Relaxed structures: Ag2MnF6

In Ag2MnF6, one Ag atom in 6 was replaced by Hg or Pb. All runs used one cell of 27 atoms, in which the atoms and the lattice relaxed.

Hg substituting for Ag in Ag2MnF6 (C2/m), 1 in 6, spin-polarized, relaxed in PBEsol:
27
Lattice="-5.2797 0 -4.7353 -3.0319 -4.6281 4.8495 -3.0319 4.6281 4.8495" pbc="T T T"
F -3.824 0.042 -3.212
Mn -5.387 0.029 -2.268
F -6.93 0.028 -1.325
F -4.671 -1.245 -1.176
F -4.682 1.353 -1.182
F -7.417 -3.297 -1.135
F -7.369 3.186 -1.082
Ag -2.649 1.38 -0.006
Ag -2.732 -1.474 0.133
F -6.411 -1.245 1.329
F -6.4 1.353 1.334
F -9.101 -3.307 1.481
F -4.152 0.028 1.477
F -9.084 3.354 1.494
Mn -5.695 0.029 2.42
F -7.258 0.042 3.364
F -5.03 -1.274 3.508
F -5.013 1.321 3.521
Ag -3.07 -1.474 4.755
Hg -8.573 -1.365 4.926
Ag -3.154 1.38 4.894
Ag -8.573 1.483 4.926
F -6.745 -1.443 6.084
F -6.697 1.331 6.137
F -4.416 -0.089 6.298
Mn -5.933 -0.04 7.293
F -7.45 -0.089 8.289

Hg substituting for Ag in Ag2MnF6 (C2/m), 1 in 6, spin-polarized, relaxed in r2SCAN:
27
Lattice="-5.3312 0 -4.765 -2.9901 -4.6748 4.8004 -2.9901 4.6748 4.8004" pbc="T T T"
Mn -5.377 0.066 -2.312
F -6.928 0.028 -1.38
F -4.625 -1.162 -1.204
F -4.719 1.417 -1.248
F -7.353 3.16 -1.137
Ag -2.649 1.372 -0.06
Ag -5.548 -3.037 0.024
Ag -2.708 -1.552 0.215
F -6.47 -1.162 1.251
F -6.376 1.417 1.295
F -9.078 -3.361 1.37
F -4.167 0.028 1.427
F -8.984 3.402 1.429
F -6.8 -4.564 1.546
Mn -5.718 0.066 2.359
F -7.285 0.111 3.302
F -5.101 -1.273 3.419
F -4.377 4.497 3.446
F -5.007 1.314 3.478
F -10.402 1.28 3.566
Ag -3.056 -1.552 4.598
Hg -8.538 -1.336 4.824
Ag -3.115 1.372 4.872
F -6.733 -1.515 5.985
F -6.673 1.28 6.082
F -4.377 -0.178 6.167
Mn -5.872 -0.115 7.207

Hg substituting for Ag in Ag2MnF6 (C2/m), 1 in 6, spin-polarized, relaxed in HSE06 (doubtful):
27
Lattice="-5.3765 0 -4.7912 -3.009 -4.8422 4.8193 -3.009 4.8422 4.8193" pbc="T T T"
F -6.091 -1.264 -3.386
F -3.9 0.073 -3.307
Mn -5.445 0.063 -2.349
F -6.972 0.049 -1.4
F -4.71 -1.166 -1.254
F -4.774 1.405 -1.304
F -7.352 3.34 -1.133
Ag -2.681 1.444 -0.094
Ag -5.59 -3.133 0.019
Ag -2.781 -1.636 0.197
F -6.471 -1.166 1.291
F -6.407 1.405 1.342
F -9.159 -3.531 1.366
F -4.208 0.049 1.438
Mn -5.736 0.063 2.387
F -7.28 0.073 3.344
F -5.09 -1.264 3.424
F -5.031 1.311 3.49
F -4.377 4.673 3.458
F -10.483 1.301 3.562
Ag -3.024 -1.636 4.632
Hg -8.599 -1.443 4.838
Ag -3.123 1.444 4.923
F -6.837 -1.502 5.989
F -6.716 1.301 6.114
F -4.436 -0.169 6.19
Mn -5.911 -0.084 7.234

Pb substituting for Ag in Ag2MnF6 (C2/m), 1 in 6, spin-polarized, relaxed in PBEsol:
27
Lattice="-5.3226 0 -4.998 -2.8196 -4.686 4.8465 -2.8196 4.686 4.8465" pbc="T T T"
F -6.036 -1.203 -3.679
Mn -5.296 0.054 -2.539
F -4.506 -1.277 -1.576
F -6.793 -0.007 -1.454
F -4.484 1.318 -1.392
Ag -5.428 -2.853 -0.101
Ag -2.48 1.416 -0.055
Ag -2.707 -1.569 0.081
F -6.581 -4.513 1.219
F -6.373 1.318 1.19
F -8.86 -3.277 1.344
F -4.063 -0.007 1.252
F -6.35 -1.277 1.374
Mn -5.56 0.054 2.337
F -4.816 1.409 3.3
F -4.346 4.555 3.307
F -7.095 0.173 3.426
F -4.82 -1.203 3.477
F -2.128 3.21 3.547
Ag -2.827 -1.569 4.715
Pb -8.248 -1.531 4.745
Ag -3.054 1.416 4.851
F -6.225 -1.476 6.096
F -6.264 1.194 6.1
F -4.007 -0.131 6.335
Mn -5.586 -0.108 7.244
F -4.909 1.194 8.389

Pb substituting for Ag in Ag2MnF6 (C2/m), 1 in 6, spin-polarized, relaxed in r2SCAN:
27
Lattice="-5.3401 0 -4.8601 -2.9931 -4.5558 4.8876 -2.9931 4.5558 4.8876" pbc="T T T"
Mn -5.355 0.138 -2.373
F -6.803 -0.289 -1.366
F -4.298 -0.932 -1.341
F -4.925 1.542 -1.26
F -7.488 2.894 -1.203
Ag -2.82 1.126 -0.106
Ag -5.555 -2.44 0.018
Ag -8.291 1.126 0.143
F -6.186 1.542 1.296
F -6.813 -0.932 1.378
F -4.308 -0.289 1.403
F -1.011 1.222 1.443
F -8.716 3.297 1.421
F -6.865 -3.999 1.534
Mn -5.756 0.138 2.41
F -7.239 0.557 3.39
F -5.388 -1.259 3.503
F -4.759 1.222 3.454
F -4.408 4.302 3.468
F -10.382 1.116 3.646
Ag -3.288 -1.737 4.602
Pb -8.549 -0.994 4.906
Ag -5.476 2.819 5.182
F -6.616 -1.662 6.127
F -6.715 1.116 6.166
F -4.356 -0.254 6.316
Mn -5.878 -0.257 7.336

Pb substituting for Ag in Ag2MnF6 (C2/m), 1 in 6, spin-polarized, relaxed in HSE06 (doubtful):
27
Lattice="-5.5331 0 -4.9271 -2.9549 -4.8287 4.803 -2.9549 4.8287 4.803" pbc="T T T"
F -6.209 -1.235 -3.481
F -6.278 1.325 -3.483
F -4.021 0.114 -3.404
Mn -5.554 0.061 -2.425
F -4.775 -1.179 -1.375
F -7.06 0.01 -1.448
F -4.865 1.395 -1.36
F -7.687 3.267 -1.35
Ag -5.659 -3.062 -0.083
Ag -2.642 1.48 -0.062
Ag -2.76 -1.671 0.134
F -6.542 -1.179 1.209
F -6.453 1.395 1.194
F -4.258 0.01 1.282
Mn -5.764 0.061 2.259
F -7.297 0.114 3.239
F -5.108 -1.235 3.316
F -5.04 1.325 3.317
F -10.573 1.28 3.437
F -4.425 4.708 3.377
Ag -3.024 -1.671 4.627
Pb -8.614 -1.46 4.72
Ag -3.142 1.48 4.823
F -6.586 -1.562 5.988
F -6.654 1.28 6.004
F -4.314 -0.121 6.188
Mn -5.847 -0.1 7.184
